Relaxed surfaces of VMg11Zn4S16 (I4/mmm)

Miller indices refer to the conventional cell with roughly a = 10.3 Å, c = 10.3 Å. A slab's termination, or an adsorbate's site, needn't be the most stable one. Unless it was free, the lattice is the bulk crystal's, which may come from another functional.

A (100) slab (22 Mg, 32 S, 2 V and 8 Zn atoms, net moment 6 μB), relaxed in r2SCAN with the first 32 atoms held:
64
Lattice="10.3205 0 0 0 10.3239 0 0 0 22.3377" pbc="T T F"
S 5.16 5.162 9.826
S 0 0 9.896
Mg 2.574 0 9.867
S 5.16 0 9.86
Mg 7.746 0 9.867
Zn 0 2.581 9.861
S 2.58 2.581 9.861
Zn 5.16 2.581 9.861
S 7.74 2.581 9.861
S 0 5.162 9.862
Mg 2.586 5.162 9.855
Mg 7.734 5.162 9.855
Zn 0 7.743 9.861
S 2.58 7.743 9.861
Zn 5.16 7.743 9.861
S 7.74 7.743 9.861
V 0 0 12.442
S 2.554 0 12.442
Mg 5.16 0 12.442
S 7.766 0 12.442
S 0 2.546 12.442
Mg 2.574 2.575 12.442
S 5.16 2.582 12.442
Mg 7.746 2.575 12.442
Mg 0 5.162 12.442
S 2.58 5.162 12.442
Mg 5.16 5.162 12.442
S 7.74 5.162 12.442
Mg 2.574 7.748 12.442
S 5.16 7.742 12.442
Mg 7.746 7.748 12.442
S 0 7.778 12.442
S 2.585 0 7.169
S 7.735 0 7.169
S 2.6 5.162 7.179
S 7.72 5.163 7.179
S -0.001 2.583 7.269
S 5.161 2.609 7.296
S 0 7.742 7.272
S 5.159 7.714 7.297
Mg 0 0.002 7.398
Mg 5.16 0 7.39
Mg 2.586 2.588 7.383
Mg 7.734 2.588 7.382
Mg 0 5.162 7.389
V 5.16 5.163 7.381
Mg 2.585 7.736 7.382
Mg 7.735 7.736 7.383
Zn 0.019 2.317 14.854
Zn 4.929 2.594 14.87
Zn 5.178 7.531 14.875
Zn 10.088 7.747 14.868
Mg 7.686 0.043 14.973
Mg 7.78 5.095 14.986
Mg 2.527 5.198 14.986
Mg 2.622 10.265 14.973
S 5.152 0.355 15.141
S 2.287 2.581 15.139
S 5.166 4.861 15.139
S 10.311 5.516 15.143
S 7.448 7.746 15.143
S 0.007 10.024 15.074
S 8.107 2.565 15.161
S 2.944 7.73 15.162

A (001) slab (22 Mg, 32 S, 2 V and 8 Zn atoms, net moment 6 μB), relaxed in r2SCAN with the first 32 atoms held:
64
Lattice="10.3239 0 0 0 10.3239 0 0 0 22.3263" pbc="T T F"
S 0 0 9.834
Mg 2.575 0 9.854
S 5.162 0 9.86
Mg 7.748 0 9.854
Mg 0 2.575 9.854
S 2.581 2.581 9.86
Mg 5.162 2.587 9.866
S 7.743 2.581 9.86
S 0 5.162 9.86
Mg 2.587 5.162 9.866
S 5.162 5.162 9.886
Mg 7.737 5.162 9.866
Mg 0 7.748 9.854
S 2.581 7.743 9.86
Mg 5.162 7.737 9.866
S 7.743 7.743 9.86
Mg 0 0 12.44
S 2.582 0 12.44
Mg 5.162 0 12.44
S 7.742 0 12.44
S 0 2.582 12.44
Zn 2.581 2.581 12.44
S 5.162 2.616 12.44
Zn 7.743 2.581 12.44
Mg 0 5.162 12.44
S 2.616 5.162 12.44
V 5.162 5.162 12.44
S 7.708 5.162 12.44
S 0 7.742 12.44
Zn 2.581 7.743 12.44
S 5.162 7.708 12.44
Zn 7.743 7.743 12.44
S 2.569 5.519 7.147
S 5.52 7.741 7.146
S 7.771 0.362 7.16
S 0.355 2.548 7.161
S 4.867 2.579 7.164
S 7.749 4.869 7.164
S 10.024 7.773 7.177
S 2.56 10.028 7.178
V 10.296 0.028 7.344
Mg 0.036 5.105 7.328
Mg 5.113 5.199 7.327
Mg 5.212 10.281 7.327
Zn 2.598 2.38 7.427
Zn 7.576 2.6 7.427
Zn 7.758 7.566 7.428
Zn 2.362 7.759 7.428
Mg 2.579 0 14.922
Mg 7.744 -0.001 14.923
Mg -0.001 2.579 14.923
Mg 5.162 2.585 14.91
Mg 2.585 5.161 14.911
Mg 7.739 5.162 14.91
Mg 0 7.744 14.922
Mg 5.161 7.739 14.911
S 2.58 2.58 15.034
S 7.744 2.58 15.034
S 2.58 7.743 15.034
S 7.743 7.744 15.034
S 0 0 15.133
S 5.162 0 15.116
S 0 5.162 15.116
S 5.162 5.162 15.083

A (301) slab (44 Mg, 64 S, 4 V and 16 Zn atoms, net moment 11.7 μB), relaxed in r2SCAN with the first 56 atoms held:
128
Lattice="10.3239 0 0 5.162 16.3186 0 0 0 29.2578" pbc="T T F"
S 2.581 4.894 12.177
Mg 5.162 4.89 12.17
S 7.743 4.894 12.177
Mg 10.324 4.897 12.184
V 5.162 13.053 12.177
S 7.708 13.053 12.177
Mg 10.324 13.053 12.177
S 12.94 13.053 12.177
Zn 2.581 7.341 12.993
S 5.162 7.341 12.994
Zn 7.743 7.341 12.993
S 10.324 7.33 13.026
S 5.162 15.476 12.985
Mg 7.737 15.495 12.991
S 10.324 15.501 12.993
Mg 12.91 15.495 12.991
S 2.582 1.63 13.809
Mg 5.162 1.63 13.809
S 7.742 1.63 13.809
Mg 10.324 1.63 13.809
Mg 5.162 9.796 13.806
S 7.743 9.789 13.809
Mg 10.324 9.782 13.813
S 12.905 9.789 13.809
Mg 2.575 4.083 14.627
S 5.162 4.077 14.625
Mg 7.748 4.083 14.627
S 10.324 4.102 14.634
S 5.162 12.248 14.592
Zn 7.743 12.237 14.625
S 10.324 12.237 14.625
Zn 12.905 12.237 14.625
S 2.546 6.525 15.441
Mg 5.162 6.525 15.441
S 7.778 6.525 15.441
V 10.324 6.525 15.441
Mg 5.162 14.68 15.434
S 7.743 14.684 15.441
Mg 10.324 14.688 15.449
S 12.905 14.684 15.441
S 10.324 8.948 16.249
Zn 2.581 0.813 16.258
S 5.162 0.802 16.291
Zn 7.743 0.813 16.258
S 10.324 0.813 16.258
S 5.162 8.972 16.258
Mg 7.748 8.967 16.256
Mg 12.899 8.967 16.256
S 2.581 3.261 17.074
Mg 5.162 3.253 17.077
S 7.743 3.261 17.074
Mg 10.324 3.268 17.07
Mg 5.162 11.42 17.074
S 7.742 11.42 17.074
Mg 10.324 11.42 17.074
S 12.906 11.42 17.074
S 7.738 14.754 7.346
S 12.91 14.754 7.346
Mg 5.162 14.922 7.614
Mg 10.324 14.933 7.595
S 5.162 1.016 8.012
S 10.324 1.013 8.007
Mg 2.586 0.861 8.21
Mg 7.738 0.861 8.21
S 2.614 3.335 8.893
S 7.71 3.335 8.893
V 5.162 3.319 9.042
Mg 10.324 3.319 9.067
S 5.162 5.768 9.631
S 10.324 5.775 9.63
Zn 7.75 14.219 9.684
Zn 12.897 14.219 9.684
Mg 2.591 5.729 9.832
Mg 7.733 5.729 9.832
S 5.162 13.904 9.798
S 10.324 13.911 9.762
Mg 5.162 0.039 10.548
S 2.584 8.168 10.532
S 7.74 8.168 10.532
Mg 10.324 0.035 10.56
S 2.58 0.118 10.609
S 7.743 0.118 10.609
Mg 10.324 8.141 10.674
Mg 5.162 8.151 10.662
S 5.162 2.481 11.344
Zn 2.585 2.573 11.278
Zn 7.739 2.573 11.278
S 5.162 10.619 11.313
S 10.324 10.584 11.31
S 10.324 2.468 11.398
Mg 7.74 10.56 11.466
Mg 12.907 10.56 11.466
Zn 2.592 5.88 17.734
Zn 7.732 5.88 17.734
S 5.162 5.734 17.909
S 10.324 5.746 17.858
S 5.162 13.842 17.85
Mg 7.746 13.802 17.942
Mg 12.902 13.802 17.942
S 10.324 13.861 17.859
Mg 5.162 8.167 18.632
Mg 10.324 8.166 18.624
S 7.786 16.238 18.598
S 12.862 16.238 18.598
Mg 5.162 16.27 18.721
V 10.324 16.261 18.712
S 2.58 8.127 18.784
S 7.744 8.127 18.784
Zn 7.739 10.65 19.353
Zn 12.909 10.65 19.353
Mg 2.585 2.211 19.536
Mg 7.739 2.211 19.536
S 5.162 2.378 19.522
S 10.324 2.409 19.547
S 5.162 10.528 19.576
S 10.324 10.53 19.562
Mg 10.324 12.948 20.211
Mg 5.162 12.952 20.22
S 7.742 12.954 20.402
S 12.906 12.954 20.402
Zn 7.74 15.476 20.956
Zn 12.908 15.476 20.956
S 10.324 15.277 21.094
S 5.162 15.269 21.15
Mg 5.162 1.28 21.686
Mg 10.324 1.285 21.705
S 2.584 1.348 21.961
S 7.74 1.348 21.961
